Relaxed structures: Im-3m Mo(100) on Pm-3n Mo3Si(100)

5 cells of Mo(100) on 2 of Mo3Si(100), with [012] along [011]; the film is strained by −1.9% and −1.9% in the plane and +1.3% along its normal. The learned potential PET-MAD placed the film on the substrate, for up to three pairs of terminations. DFT then relaxed up to 6 Å on each side of the interface, with the rest of the substrate held and the rest of the film rigid, and the same atoms of each slab alone.

The interface (Mo70Si10), relaxed in r2SCAN+rVV10:
80
Lattice="4.8845 4.8845 0 -4.8845 4.8845 0 0 0 38.4" pbc="T T F"
Si 2.441 2.441 7.612
Si 2.441 7.326 7.612
Mo -3.616 4.878 7.728
Mo -1.266 4.885 7.731
Mo 1.268 4.878 7.728
Mo 3.619 4.885 7.731
Mo 0 2.441 8.548
Mo 0 7.326 8.548
Si 0.002 0.002 9.976
Mo -2.441 3.661 9.986
Mo 2.443 3.661 9.986
Si 0.002 4.886 9.976
Mo -2.441 6.11 9.987
Mo 2.443 6.11 9.987
Mo 0.001 2.442 11.116
Mo 0.001 7.326 11.116
Si -2.442 2.442 12.366
Si 2.442 2.442 12.366
Mo -3.663 4.884 12.366
Mo -1.221 4.884 12.366
Mo 1.221 4.884 12.366
Mo 3.663 4.884 12.366
Mo 0.008 2.44 13.601
Mo -0.014 7.326 13.576
Si -0.008 0.013 14.816
Mo -2.447 3.642 14.769
Mo 2.448 3.643 14.779
Si -0.005 4.869 14.799
Mo -2.45 6.124 14.802
Mo 2.433 6.12 14.756
Mo -0.014 7.324 16.014
Mo 0.009 2.443 16.105
Si 2.428 7.288 17.111
Si 2.423 2.479 17.212
Mo -3.667 4.832 17.205
Mo -1.232 4.885 17.195
Mo 1.202 4.903 17.173
Mo 3.663 4.881 17.218
Mo -0.138 7.299 18.507
Mo 0.146 2.489 18.672
Mo -2.175 3.113 19.499
Mo -2.615 6.251 19.549
Mo 2.451 4.327 19.565
Mo -0.135 5.153 19.801
Mo 0.373 9.269 19.87
Mo 1.439 6.637 21.313
Mo -0.641 1.009 21.411
Mo 0.654 3.476 21.403
Mo -1.24 7.582 21.383
Mo -2.307 4.663 21.562
Mo 1.557 1.73 23.04
Mo 2.515 4.652 23.012
Mo -0.371 5.629 23.031
Mo 0.539 8.617 23.019
Mo -1.422 2.723 23.07
Mo -0.42 0.768 24.585
Mo 0.58 3.673 24.596
Mo -2.36 4.681 24.628
Mo 1.527 6.62 24.587
Mo -1.377 7.602 24.589
Mo 1.542 1.738 26.205
Mo -1.389 2.715 26.205
Mo 2.519 4.669 26.205
Mo -0.412 5.646 26.205
Mo 0.565 8.576 26.205
Mo -0.41 0.762 27.766
Mo 0.566 3.692 27.766
Mo -2.364 4.669 27.766
Mo 1.543 6.623 27.766
Mo -1.387 7.6 27.766
Mo 1.545 1.737 29.442
Mo -1.386 2.714 29.442
Mo 2.521 4.668 29.442
Mo -0.409 5.645 29.442
Mo 0.568 8.575 29.442
Mo -0.401 0.762 30.845
Mo 0.576 3.693 30.845
Mo -2.355 4.669 30.845
Mo 1.553 6.623 30.845
Mo -1.378 7.6 30.845

The strained slab of Im-3m Mo(100) alone (Mo40), relaxed in r2SCAN+rVV10:
40
Lattice="4.8845 4.8845 0 -4.8845 4.8845 0 0 0 24" pbc="T T F"
Mo 1.531 1.738 6.603
Mo -1.594 2.893 6.565
Mo 2.633 4.891 6.57
Mo -0.225 5.471 6.564
Mo 0.428 8.357 6.57
Mo -0.403 0.787 7.984
Mo 0.589 3.663 7.998
Mo -2.41 4.7 7.998
Mo 1.532 6.624 8.045
Mo -1.419 7.576 7.984
Mo 1.531 1.739 9.694
Mo -1.404 2.725 9.668
Mo 2.518 4.675 9.673
Mo -0.418 5.638 9.668
Mo 0.545 8.571 9.674
Mo -0.418 0.769 11.191
Mo 0.563 3.689 11.191
Mo -2.384 4.675 11.191
Mo 1.532 6.624 11.221
Mo -1.403 7.595 11.191
Mo 1.532 1.739 12.821
Mo -1.399 2.716 12.821
Mo 2.509 4.67 12.821
Mo -0.422 5.647 12.821
Mo 0.555 8.578 12.821
Mo -0.421 0.763 14.382
Mo 0.556 3.694 14.382
Mo -2.375 4.671 14.382
Mo 1.533 6.624 14.382
Mo -1.398 7.601 14.382
Mo 1.534 1.738 16.058
Mo -1.397 2.715 16.058
Mo 2.511 4.669 16.058
Mo -0.42 5.646 16.058
Mo 0.557 8.577 16.058
Mo -0.411 0.763 17.461
Mo 0.565 3.694 17.461
Mo -2.365 4.671 17.461
Mo 1.542 6.625 17.461
Mo -1.388 7.601 17.461

The interface (Mo70Si10), relaxed in r2SCAN+rVV10:
80
Lattice="4.8845 4.8845 0 -4.8845 4.8845 0 0 0 38.4" pbc="T T F"
Mo -0.001 2.435 7.321
Mo -0.001 7.32 7.321
Si 0.001 0 8.333
Si 0.001 4.885 8.333
Mo -2.44 3.66 8.497
Mo 2.444 3.66 8.497
Mo -2.439 6.107 8.501
Mo 2.445 6.107 8.501
Mo 0.002 2.442 9.638
Mo 0.002 7.326 9.638
Si -2.441 2.445 10.874
Si 2.444 2.445 10.874
Mo -3.669 4.885 10.871
Mo -1.217 4.884 10.87
Mo 1.216 4.885 10.871
Mo 3.668 4.884 10.87
Mo 0.002 2.44 12.107
Mo 0.002 7.325 12.107
Si 0 0 13.304
Mo -2.442 3.663 13.304
Mo 2.442 3.663 13.304
Si 0 4.884 13.304
Mo -2.442 6.106 13.304
Mo 2.442 6.106 13.304
Mo 0.007 2.455 14.594
Mo 0.001 7.322 14.594
Si -2.45 2.476 15.64
Mo 3.686 4.878 15.645
Mo -3.65 4.896 15.658
Mo -1.192 4.905 15.739
Mo 1.218 4.879 15.728
Si 2.455 2.456 15.75
Mo 0.044 2.497 17.189
Mo -0.032 7.283 17.203
Mo 2.585 6.122 17.858
Si 0.041 9.67 17.935
Mo -2.428 3.628 17.975
Mo -2.582 6.135 18.096
Mo 2.447 3.766 18.167
Si -0.1 4.988 18.269
Mo 0.532 3.334 20.087
Mo 1.399 6.389 20.07
Mo -1.246 7.311 20.12
Mo -0.608 0.701 20.154
Mo -2.414 4.522 20.302
Mo 2.428 4.439 21.618
Mo 1.491 1.549 21.707
Mo -1.478 2.515 21.696
Mo -0.466 5.427 21.713
Mo 0.478 8.413 21.723
Mo -0.5 0.572 23.302
Mo 0.503 3.483 23.303
Mo 1.472 6.418 23.298
Mo -1.451 7.404 23.305
Mo -2.446 4.476 23.355
Mo 1.463 1.552 24.864
Mo -1.475 2.527 24.862
Mo 2.434 4.475 24.857
Mo -0.485 5.453 24.872
Mo 0.477 8.398 24.876
Mo -0.49 0.575 26.48
Mo 0.487 3.506 26.48
Mo -2.444 4.483 26.48
Mo 1.464 6.437 26.48
Mo -1.467 7.413 26.48
Mo 1.465 1.553 28.041
Mo -1.466 2.53 28.041
Mo 2.442 4.483 28.041
Mo -0.489 5.46 28.041
Mo 0.488 8.391 28.041
Mo -0.487 0.574 29.716
Mo 0.489 3.505 29.716
Mo -2.441 4.482 29.716
Mo 1.466 6.436 29.716
Mo -1.464 7.413 29.716
Mo 1.474 1.553 31.12
Mo -1.456 2.53 31.12
Mo 2.451 4.484 31.12
Mo -0.479 5.46 31.12
Mo 0.498 8.391 31.12
